Relaxed surfaces of LaZnIrSn2 (P4/nmm)

Miller indices refer to the conventional cell with roughly a = 4.5 Å, c = 11.0 Å. A slab's termination, or an adsorbate's site, needn't be the most stable one. Unless it was free, the lattice is the bulk crystal's, which may come from another functional.

A (001) slab with CH3 added as an adsorbate (1 C, 3 H, 4 Ir, 4 La, 8 Sn and 4 Zn atoms), relaxed in RPBE with the first 14 atoms held:
24
Lattice="6.498 0 0 0 6.498 0 0 0 26.9646" pbc="T T F"
Zn 3.249 1.624 7.147
Zn 3.249 4.873 7.147
Sn 1.31 0 8.094
Sn 5.188 3.249 8.094
La 4.82 0 9.658
La 1.678 3.249 9.658
Ir 1.661 0 10.765
Ir 4.837 3.249 10.765
Sn 0 1.624 12.2
Sn 0 4.873 12.2
Sn 3.249 1.624 12.265
Sn 3.249 4.873 12.265
Ir 4.91 0 13.7
Ir 1.588 3.249 13.7
La 1.581 6.48 14.844
La 4.921 3.265 14.85
Sn 1.814 3.372 16.357
Sn 4.682 6.383 16.355
Zn 0.024 1.604 17.341
Zn 0.047 4.931 17.926
C 0.081 4.946 19.926
H 6.41 3.933 20.32
H 1.064 5.291 20.281
H 5.802 5.61 20.33

A (001) slab (4 Ir, 4 La, 8 Sn and 4 Zn atoms), relaxed in RPBE with the first 14 atoms held:
20
Lattice="6.498 0 0 0 6.498 0 0 0 26.9646" pbc="T T F"
Zn 3.249 1.624 7.147
Zn 3.249 4.873 7.147
Sn 1.31 0 8.094
Sn 5.188 3.249 8.094
La 4.82 0 9.658
La 1.678 3.249 9.658
Ir 1.661 0 10.765
Ir 4.837 3.249 10.765
Sn 0 1.624 12.2
Sn 0 4.873 12.2
Sn 3.249 1.624 12.265
Sn 3.249 4.873 12.265
Ir 4.91 0 13.7
Ir 1.588 3.249 13.7
La 1.567 0 14.801
La 4.933 3.249 14.805
Sn 4.562 0 16.371
Sn 1.934 3.249 16.371
Zn 0.005 1.617 17.33
Zn 0.006 4.882 17.331
